Relaxed surfaces of Zn2P2Se3S3 (R-3)

Miller indices refer to the conventional cell with roughly a = 6.1 Å, c = 39.4 Å. A slab's termination, or an adsorbate's site, needn't be the most stable one. Unless it was free, the lattice is the bulk crystal's, which may come from another functional.

A (0001) slab (4 P, 6 S, 6 Se and 4 Zn atoms), relaxed in r2SCAN+rVV10:
20
Lattice="6.1172 0 0 -3.0586 5.2976 0 0 0 23.8348" pbc="T T F"
S 2.078 0.059 6.95
S 5.027 1.77 6.95
S 2.071 3.469 6.95
P 3.059 1.766 7.489
Zn 0 0 8.456
Zn 0 3.532 8.474
P 3.059 1.766 9.696
Se 0.941 1.761 10.22
Se -2.004 3.603 10.22
Se 1.064 5.232 10.22
Se 1.995 0.066 13.614
Se 5.063 1.695 13.614
Se 2.118 3.537 13.614
P 0 3.532 14.139
Zn 0 0 15.378
Zn 3.059 1.766 15.361
P 0 3.532 16.346
S 0.988 1.829 16.884
S -1.969 3.528 16.884
S 0.981 5.238 16.884

A (0001) slab (4 P, 6 S, 6 Se and 4 Zn atoms), relaxed in r2SCAN+rVV10:
20
Lattice="6.1172 0 0 -3.0586 5.2976 0 0 0 23.6695" pbc="T T F"
Se 1.997 0.063 6.95
Se 5.064 1.698 6.95
Se 2.115 3.537 6.95
P 0 3.532 7.48
Zn 0 0 8.712
Zn 3.059 1.766 8.691
P 0 3.532 9.686
S 0.993 1.828 10.217
S -1.972 3.524 10.217
S 0.979 5.244 10.217
S 1.972 0.008 13.453
S 5.124 1.704 13.453
S 2.079 3.586 13.453
P 0 0 13.983
Zn 3.059 1.766 14.978
Zn 0 3.532 14.958
P 0 0 16.19
Se 1.053 1.834 16.72
Se -1.997 3.469 16.72
Se 0.944 5.292 16.72

A (01-12) slab (12 P, 18 S, 18 Se and 12 Zn atoms), relaxed in r2SCAN+rVV10 with the first 20 atoms held:
60
Lattice="6.1172 0 0 0 13.5622 0 0 0 28.5356" pbc="T T F"
Se 5.052 0.262 12.085
S 2.065 6.93 12.187
Zn 0 8.417 12.524
Zn 3.059 1.948 12.608
Se 4.112 10.117 12.907
S 0.978 3.383 13.051
S 5.03 6.488 13.824
Se 2.119 13.349 13.847
P 0 0.291 13.99
P 3.059 7.001 13.971
P 3.059 9.133 14.546
P 0 2.423 14.565
S 4.146 2.935 14.712
Se 0.94 9.637 14.689
S 2.08 6.041 15.485
Se 5.063 12.868 15.628
Zn 0 7.476 15.928
Zn 3.059 1.006 16.012
S 0.993 2.494 16.348
Se 4.124 9.162 16.451
Se 1.736 2.019 6.829
S 4.809 8.287 7.11
Se 1.201 11.271 7.535
Zn 2.996 9.584 7.946
Zn 6.028 3.188 8.042
S 4.226 4.751 8.021
Se 4.896 0.995 8.417
S 1.727 7.641 8.613
P 2.867 1.723 8.672
P 5.94 8.333 8.782
P 0.099 10.48 9.241
P 3.145 3.786 9.422
Se 4.163 11.164 9.525
S 1.212 4.406 9.729
Se 1.859 0.715 10.357
S 5.022 7.488 10.429
Zn 3.072 8.846 10.907
Zn 0.074 2.378 10.989
S 4.128 3.706 11.236
Se 1.157 10.485 11.185
S 5.048 5.718 17.3
Se 1.902 12.501 17.351
Zn 2.984 7.046 17.546
Zn 6.103 0.577 17.629
S 4.153 1.935 18.107
Se 1.2 8.708 18.178
S 1.846 5.018 18.807
Se 5.012 11.821 19.01
P 6.031 5.637 19.113
P 2.96 12.505 19.295
P 3.236 1.091 19.754
S 1.331 1.783 19.923
P 0.191 7.701 19.864
Se 4.28 8.428 20.119
S 4.95 4.673 20.515
Zn 3.148 6.236 20.493
Zn 0.063 13.402 20.589
Se 1.857 11.715 21
S 4.367 1.136 21.425
Se 1.323 7.405 21.707

A (10-14) slab (12 P, 18 S, 18 Se and 12 Zn atoms), relaxed in r2SCAN+rVV10 with the first 24 atoms held:
60
Lattice="6.1172 0 0 0 14.8779 0 0 0 28.0118" pbc="T T F"
S 2.08 0.437 11.645
Se 1.054 4.141 11.633
Se 2.005 8.009 11.717
S 0.978 11.713 11.705
Zn 3.059 10.365 12.37
Zn 3.059 2.643 12.523
Se 5.052 8.782 13.149
S 4.146 12.529 13.219
S 5.124 1.331 13.302
Se 3.998 5.017 13.256
P 0 4.552 13.499
P 0 12.056 13.464
P 0 2.609 14.548
P 0 10.113 14.513
S 0.993 13.334 14.71
S 1.972 2.136 14.793
Se 2.119 9.649 14.756
Se 1.065 5.883 14.863
Zn 3.059 12.023 15.489
Zn 3.059 4.3 15.642
S 5.139 2.953 16.307
Se 4.112 6.656 16.295
Se 5.063 10.524 16.379
S 4.037 14.228 16.367
Se 4.391 1.194 6.951
S 4.354 9.167 7.149
Se 1.869 6.37 8.32
Zn 0.063 8.104 8.264
Zn 0.102 0.297 8.384
Se 1.242 2.531 8.383
S 1.328 10.141 8.523
P 3.277 1.843 8.709
S 1.911 13.64 8.693
P 3.249 9.508 8.801
P 2.986 7.538 9.78
P 3.012 14.857 9.865
Se 4.314 3.183 10.119
Se 5.039 6.891 10.132
S 4.198 10.732 10.149
S 4.942 14.294 10.255
Zn 0.059 9.504 10.96
Zn 0.04 1.724 11.091
Zn 6.077 12.941 16.921
Zn 6.059 5.161 17.051
S 1.175 0.371 17.757
S 1.919 3.933 17.863
Se 1.078 7.774 17.88
Se 1.804 11.482 17.893
P 3.105 14.686 18.147
P 3.131 7.127 18.231
P 2.868 5.157 19.211
S 4.206 1.025 19.318
P 2.84 12.822 19.303
S 4.79 4.524 19.489
Se 4.875 12.134 19.629
Zn 6.015 14.368 19.628
Zn 6.054 6.561 19.748
Se 4.248 8.295 19.692
S 1.763 5.498 20.863
Se 1.726 13.471 21.061

A (0001) slab (8 P, 12 S, 12 Se and 8 Zn atoms), relaxed in r2SCAN+rVV10 with the first 20 atoms held:
40
Lattice="6.1172 0 0 -3.0586 5.2976 0 0 0 36.929" pbc="T T F"
Se 1.993 0.066 13.6
Se 5.063 1.693 13.6
Se 2.119 3.538 13.6
P 0 3.532 14.124
Zn 3.059 1.766 15.341
Zn 0 0 15.363
P 0 3.532 16.332
S 0.993 1.829 16.865
S -1.972 3.523 16.865
S 0.978 5.243 16.865
S 1.972 0.008 20.064
S 5.124 1.703 20.064
S 2.08 3.586 20.064
P 0 0 20.597
Zn 3.059 1.766 21.588
Zn 0 3.532 21.566
P 0 0 22.805
Se 1.054 1.838 23.329
Se -1.993 3.466 23.329
Se 0.94 5.291 23.329
S 2.078 0.059 6.95
S 5.027 1.77 6.95
S 2.071 3.469 6.95
P 3.059 1.766 7.489
Zn 0 0 8.456
Zn 0 3.532 8.474
P 3.059 1.766 9.696
Se 0.941 1.761 10.22
Se -2.004 3.603 10.22
Se 1.064 5.232 10.22
Se -0.941 1.771 26.709
Se 1.995 3.598 26.709
Se -1.055 5.227 26.709
P 3.059 1.766 27.233
Zn 0 0 28.455
Zn 0 3.532 28.473
P 3.059 1.766 29.44
S 4.046 0.063 29.979
S 1.09 1.762 29.979
S 4.04 3.473 29.979
